Relaxed structures: In0.6875Ga0.3125As/In0.5625Al0.4375As on In0.625Al0.375As(001)

Each layer is strained to the substrate's lattice, and an alloy is one quasirandom cell.

A superlattice of the two layers (Al11As48Ga6In31), relaxed in r2SCAN:
96
Lattice="8.3835 0 0 0 8.3835 0 0 0 35.5112" pbc="T T T"
In 4.203 4.207 0.685
In 8.374 4.21 0.678
Ga 4.209 8.369 0.704
In 8.377 8.368 0.699
As 2.209 0.004 2.156
As 2.096 4.189 2.21
As 6.29 4.194 2.227
As 6.183 8.379 2.175
In 2.142 6.292 3.75
In 6.252 6.291 3.747
In 2.139 2.093 3.761
In 6.25 2.093 3.765
As 8.378 6.3 5.24
As 0.003 2.087 5.275
As 4.193 2.202 5.397
As 4.21 6.19 5.363
Ga 4.213 4.216 6.836
In 8.365 4.212 6.814
In 4.212 8.371 6.813
In 8.36 8.367 6.813
As 6.187 4.193 8.34
As 2.199 4.29 8.257
As 2.095 8.288 8.315
As 6.284 0.002 8.399
In 2.126 2.103 9.718
Ga 6.248 2.095 9.728
Ga 2.133 6.288 9.712
Ga 6.257 6.289 9.721
As 0.005 6.271 11.015
As 8.283 2.111 11.097
As 4.194 6.37 11.124
As 4.283 2.006 11.204
In 4.209 4.208 12.628
In 8.365 4.213 12.628
Ga 4.215 8.362 12.604
In 8.37 8.362 12.611
As 2.213 -0.001 14.051
As 6.178 8.369 14.084
As 2.097 4.189 14.151
As 6.286 4.198 14.185
In 2.142 2.072 15.676
In 6.243 2.07 15.687
In 2.145 6.308 15.671
In 6.244 6.308 15.688
As 0.004 2.048 17.183
As -0.001 6.332 17.162
As 4.189 2.172 17.321
As 4.199 6.205 17.303
Al 4.205 4.2 18.723
In 8.366 4.201 18.668
In 4.205 8.37 18.791
In 8.365 8.369 18.784
As 2.179 4.28 20.119
As 6.202 4.187 20.189
As 2.091 8.295 20.32
As 6.288 0.004 20.388
Al 6.275 2.153 21.632
Al 2.105 6.224 21.622
Al 6.275 6.229 21.614
In 2.105 2.158 21.673
As 8.377 6.166 22.948
As 4.195 6.177 22.965
As 4.314 2.195 23.098
As 8.261 2.202 23.078
Al 4.225 4.226 24.468
Al 8.346 4.224 24.466
In 4.228 8.34 24.471
In 8.338 8.339 24.473
As 2.096 4.197 25.744
As 6.285 4.311 25.863
As 2.1 0.004 25.966
As 6.273 8.28 26.087
In 2.115 2.172 27.42
In 6.27 2.169 27.42
In 2.114 6.221 27.418
Al 6.272 6.226 27.417
As 8.273 6.238 28.821
As 0 2.132 28.946
As 4.306 6.152 28.896
As 4.194 2.224 29.019
Al 4.227 4.229 30.441
In 4.231 8.343 30.364
In 8.338 8.337 30.377
In 8.34 4.229 30.493
As 2.215 4.318 31.861
As 2.098 8.263 31.859
As 6.157 4.198 31.994
As 6.279 8.381 31.994
In 2.136 2.088 33.27
Al 6.249 2.084 33.323
Al 2.134 6.303 33.313
Al 6.253 6.303 33.332
As 0.007 6.287 34.595
As 8.297 2.1 34.663
As 4.189 6.394 34.718
As 4.279 1.991 34.786
